Relaxed structures: Fm-3m Ir(111) on P4/mmm FePd(101)

2 cells of Ir(111) on 1 of FePd(101), with [10-1] along [010]; the film is strained by −0.4% and −2.1% in the plane and +0.7% along its normal. The learned potential PET-MAD placed the film on the substrate, for up to three pairs of terminations. DFT then relaxed up to 6 Å on each side of the interface, with the rest of the substrate held and the rest of the film rigid, and the same atoms of each slab alone.

The interface (Fe6Ir12Pd6), relaxed in r2SCAN+rVV10:
24
Lattice="2.6999 0 0 0 4.5977 0 0 0 38.4" pbc="T T F"
Fe 0 1.268 7.11
Pd 1.35 3.567 7.11
Pd 1.35 0.555 9.296
Fe 0 2.853 9.296
Pd 1.35 2.14 11.481
Fe 0 4.439 11.481
Pd 1.35 3.747 13.645
Fe 0 1.447 13.693
Fe 0 2.968 15.793
Pd 1.35 0.668 15.873
Pd 1.35 2.389 17.98
Fe 0 0.055 18.081
Ir 1.349 0.801 20.214
Ir 2.699 3.107 20.263
Ir 1.349 3.87 22.445
Ir 2.699 1.563 22.491
Ir 2.699 0.03 24.695
Ir 1.349 2.333 24.692
Ir 1.349 0.791 26.921
Ir 2.699 3.09 26.921
Ir 0.001 1.547 29.132
Ir 1.351 3.846 29.132
Ir 0.001 0.005 31.314
Ir 1.351 2.304 31.314

The strained slab of Fm-3m Ir(111) alone (Ir12), relaxed in r2SCAN+rVV10:
12
Lattice="2.6999 0 0 0 4.5977 0 0 0 25.6" pbc="T T F"
Ir 1.348 0.748 7.294
Ir 2.698 3.047 7.294
Ir 2.698 1.518 9.476
Ir 1.347 3.817 9.476
Ir 1.347 2.275 11.698
Ir 2.697 4.574 11.698
Ir 1.346 0.731 13.923
Ir 2.696 3.03 13.923
Ir 2.698 1.487 16.135
Ir 1.348 3.786 16.135
Ir 1.348 2.244 18.317
Ir 2.698 4.543 18.317
